Relaxed structures: Pnma TiSi(110) on F-43m BeSe(110)

1 cell of TiSi(110) on 2 of BeSe(110), with [001] along [001]; the film is strained by +3.4% and −2.1% in the plane and −0.2% along its normal. The learned potential PET-MAD placed the film on the substrate, for up to three pairs of terminations. DFT then relaxed up to 6 Å on each side of the interface, with the rest of the substrate held and the rest of the film rigid, and the same atoms of each slab alone.

The interface (20 Be, 20 Se, 16 Si and 16 Ti atoms), relaxed in r2SCAN+rVV10:
72
Lattice="0 5.1555 0 -7.291 0 0 0 0 44.8" pbc="T T F"
Se -7.289 1.208 7.094
Se -3.643 1.208 7.094
Be -5.466 2.209 7.642
Be -1.821 2.209 7.642
Be -7.288 0.011 8.972
Be -3.643 0.011 8.972
Se -5.467 3.871 9.034
Se -1.821 3.871 9.034
Se -7.29 1.28 10.841
Se -3.645 1.28 10.841
Be -5.467 2.573 10.863
Be -1.821 2.573 10.863
Be -3.646 0 12.662
Be 0 0 12.662
Se -5.468 3.867 12.662
Se -1.823 3.867 12.662
Se -3.646 1.289 14.485
Se 0 1.289 14.485
Be -5.468 2.578 14.485
Be -1.823 2.578 14.485
Be -3.646 0 16.308
Be 0 0 16.308
Se -5.468 3.867 16.308
Se -1.823 3.867 16.308
Se -3.646 1.289 18.131
Se 0 1.289 18.131
Be -5.468 2.578 18.131
Be -1.823 2.578 18.131
Be -7.281 0.002 19.941
Se -1.815 3.869 19.941
Be -3.646 5.154 19.94
Se -5.466 3.868 19.957
Se -3.652 1.302 21.736
Be -1.845 2.559 21.748
Se -7.273 1.319 21.77
Be -5.441 2.606 21.81
Be -7.246 4.929 23.276
Se -1.807 3.866 23.531
Be -3.615 0.075 23.554
Se -5.447 3.833 23.673
Si -3.416 1.41 25.412
Ti -2.824 4.006 25.925
Ti -5.496 2.792 26.321
Si -4.952 0.139 26.614
Si -0.669 2.719 26.862
Ti -0.015 0.184 27.467
Ti -2.725 1.411 27.876
Si -2.029 4.088 28.291
Si -5.188 1.53 28.563
Ti -4.487 4.033 28.954
Ti -7.265 2.744 29.44
Si -6.556 0.084 29.877
Si -2.424 2.652 30.137
Ti -1.724 0.165 30.54
Ti -4.497 1.46 31.039
Si -3.799 4.122 31.439
Si -6.936 1.552 31.726
Ti -6.229 4.046 32.127
Ti -1.712 2.749 32.598
Si -1.007 0.075 33.001
Si -4.138 2.64 33.278
Ti -3.429 0.161 33.719
Ti -6.208 1.454 34.193
Si -5.508 4.08 34.554
Si -1.363 1.541 34.849
Ti -0.649 4.035 35.243
Ti -3.385 2.783 35.687
Si -2.691 0.17 36.315
Si -5.734 2.743 36.626
Ti -5.204 0.2 36.67
Ti -0.535 1.464 37.188
Si -0.031 4.053 37.771

The strained slab of Pnma TiSi(110) alone (16 Si and 16 Ti atoms), relaxed in r2SCAN+rVV10:
32
Lattice="0 5.1555 0 -7.291 0 0 0 0 25.6" pbc="T T F"
Si -3.318 1.505 6.592
Ti -2.788 4.066 7.165
Si -4.902 0.176 7.718
Ti -5.419 2.803 7.683
Si -0.637 2.752 8.051
Ti -7.239 0.208 8.663
Ti -2.689 1.458 9.106
Si -1.974 4.124 9.511
Si -5.131 1.511 9.8
Ti -4.437 4.043 10.158
Ti -7.211 2.755 10.648
Si -6.512 0.093 11.095
Si -2.371 2.679 11.357
Ti -1.671 0.191 11.759
Ti -4.448 1.481 12.259
Si -3.75 4.144 12.659
Si -6.887 1.573 12.945
Ti -6.18 4.068 13.347
Ti -1.663 2.77 13.818
Si -0.958 0.096 14.22
Si -4.089 2.661 14.498
Ti -3.38 0.182 14.939
Ti -6.16 1.475 15.413
Si -5.459 4.101 15.774
Si -1.314 1.562 16.069
Ti -0.6 4.056 16.462
Ti -3.337 2.804 16.907
Si -2.642 0.191 17.534
Si -5.685 2.764 17.845
Ti -5.155 0.221 17.89
Ti -0.486 1.485 18.408
Si -7.273 4.074 18.991

The interface (20 Be, 20 Se, 16 Si and 16 Ti atoms), relaxed in r2SCAN+rVV10:
72
Lattice="0 5.1555 0 -7.291 0 0 0 0 43.2" pbc="T T F"
Se -7.289 1.208 6.78
Se -3.643 1.208 6.78
Be -5.466 2.209 7.327
Be -1.821 2.209 7.327
Be -7.288 0.011 8.658
Be -3.643 0.011 8.658
Se -5.467 3.871 8.72
Se -1.821 3.871 8.72
Se -7.29 1.28 10.527
Se -3.645 1.28 10.527
Be -5.467 2.573 10.549
Be -1.821 2.573 10.549
Be -3.646 0 12.348
Be 0 0 12.348
Se -5.468 3.867 12.348
Se -1.823 3.867 12.348
Se -3.646 1.289 14.171
Se 0 1.289 14.171
Be -5.468 2.578 14.171
Be -1.823 2.578 14.171
Be -3.646 0 15.994
Be 0 0 15.994
Se -5.468 3.867 15.994
Se -1.823 3.867 15.994
Se -3.646 1.289 17.817
Se 0 1.289 17.817
Be -5.468 2.578 17.817
Be -1.823 2.578 17.817
Se -5.491 3.86 19.635
Se -1.819 3.875 19.596
Be -3.663 5.134 19.618
Be -0.002 0.014 19.68
Be -1.796 2.513 21.324
Se -3.667 1.317 21.403
Be -5.527 2.538 21.414
Se -0.014 1.235 21.589
Se -1.821 3.76 23.116
Be -3.618 0.011 23.165
Se -5.453 3.936 23.231
Be -0.165 0.119 23.808
Ti -3.438 2.65 24.895
Si -2.531 0.15 25.132
Si -5.915 2.333 25.294
Ti -5.127 5.151 25.711
Ti -0.631 1.257 26.324
Si -0.042 3.884 26.447
Si -3.106 1.406 27.011
Ti -2.439 3.872 27.332
Ti -5.202 2.587 27.813
Si -4.512 5.078 28.218
Si -0.334 2.519 28.494
Ti -6.946 5.146 28.862
Ti -2.412 1.286 29.416
Si -1.729 3.946 29.779
Si -4.874 1.371 30.083
Ti -4.176 3.876 30.477
Ti -6.957 2.564 30.969
Si -6.251 5.059 31.372
Si -2.096 2.485 31.642
Ti -1.404 5.155 32.015
Ti -4.152 1.29 32.562
Si -3.461 3.917 32.946
Si -6.577 1.398 33.181
Ti -5.876 3.867 33.63
Ti -1.354 2.58 34.084
Si -0.677 5.103 34.441
Si -3.725 2.522 35.007
Ti -3.101 5.151 35.123
Ti -5.896 1.269 35.58
Si -5.173 3.949 36.212
Si -1.069 1.176 36.439
Ti -0.356 3.761 36.471

The strained slab of Pnma TiSi(110) alone (16 Si and 16 Ti atoms), relaxed in r2SCAN+rVV10:
32
Lattice="0 5.1555 0 -7.291 0 0 0 0 25.6" pbc="T T F"
Ti -3.42 2.641 7.018
Si -2.694 0.082 7.06
Si -5.884 2.442 7.298
Ti -5.162 5.141 7.904
Ti -0.678 1.243 8.37
Si -0.045 3.879 8.487
Si -3.104 1.296 9.059
Ti -2.436 3.814 9.386
Ti -5.18 2.544 9.887
Si -4.499 5.03 10.328
Si -0.323 2.505 10.555
Ti -6.941 5.134 10.946
Ti -2.396 1.259 11.479
Si -1.715 3.92 11.85
Si -4.853 1.347 12.165
Ti -4.156 3.845 12.558
Ti -6.937 2.534 13.05
Si -6.231 5.029 13.453
Si -2.077 2.455 13.723
Ti -1.385 5.125 14.096
Ti -4.132 1.26 14.642
Si -3.441 3.887 15.027
Si -6.557 1.368 15.262
Ti -5.856 3.837 15.71
Ti -1.334 2.55 16.165
Si -0.657 5.073 16.522
Si -3.705 2.491 17.088
Ti -3.081 5.12 17.204
Ti -5.876 1.239 17.661
Si -5.153 3.919 18.293
Si -1.049 1.145 18.52
Ti -0.336 3.731 18.552
